Computed properties of ScSiTe3 (P-31m)

The starting structure is a guess, made by putting other elements into another crystal's structure, and relaxing or resizing it with learned potentials.

Method
The geometry is from HSE06+D3 (VASP, 450 eV cutoff) under symmetry constraints. Values from r2SCAN+D3(BJ) (our DFT code) and r2SCAN+D3(BJ)+SOC (our DFT code) follow a separate relaxation.

Computing times, on virtual CPUs of a shared AMD EPYC server
Method | k-points | One run
HSE06+D3 (VASP) | 2×2×2 | not given
r2SCAN+D3(BJ) (our DFT code) | 5×5×4 | 52 s on 1 CPU
r2SCAN+D3(BJ)+SOC (our DFT code) | 5×5×4 | 61 s on 2 CPUs
SCAN+rVV10 (VASP) | 5×5×4 | not given
DD-PBE0 (VASP) | 3×3×2 | not given
One run is the wall time to compute the 10-atom cell from scratch, at fixed geometry with those k-points, plus any analysis of its bands, orbitals and charges, which differs between methods. One run of DD-PBE0 (VASP) leaves out the run for its permittivity. Semilocal runs correct the energies, forces and stresses of HSE06+D3 (VASP) for a coarse k-mesh, and a single run's time leaves them out.

HSE06+D3 (VASP): In tests on layered crystals, this functional mostly had a layer's own lattice within 1%, but put the layers 2 to 3% too far apart. The HSE06+D3 k-mesh is coarse, which can put its gap about 0.1 eV off.

Structure
The crystal is trigonal (P-31m). Its primitive cell in fractional coordinates:
a, b, c = 6.992, 6.992, 7.299 Å; α, β, γ = 90°, 90°, 120°
Si 0 0 0.1562
Si 0 0 0.8438
Sc 0.3333 0.6667 0
Sc 0.6667 0.3333 0
Te 0.3433 0 0.2548
Te 0.6567 0 0.7452
Te 0 0.3433 0.2548
Te 0 0.6567 0.7452
Te 0.6567 0.6567 0.2548
Te 0.3433 0.3433 0.7452

Properties
Band gap (eV): HSE06+D3 gives 1.24, r2SCAN+D3(BJ) gives 0.83, r2SCAN+D3(BJ)+SOC gives 0.58
Formation energy (eV/atom): r2SCAN+D3(BJ) gives −0.814, r2SCAN+D3(BJ)+SOC gives −0.805
Volume per atom (Å³): HSE06+D3 gives 30.90, r2SCAN+D3(BJ) gives 30.49, r2SCAN+D3(BJ)+SOC gives 30.49
Bulk modulus (GPa): HSE06+D3 gives 20, r2SCAN+D3(BJ) gives 26
Harmonic-mean electron mass (m_e): r2SCAN+D3(BJ) gives 0.520, r2SCAN+D3(BJ)+SOC gives 0.521

In HSE06+D3 the gap is indirect; the valence edge is mainly Te p. The machine-learned potential PET-OMAD-S+D3(BJ) disagrees on the volume per atom, giving 27.06 Å³.

Stability
At 0 K, rVV10 in our DFT code finds no imaginary vibration at the zone centre.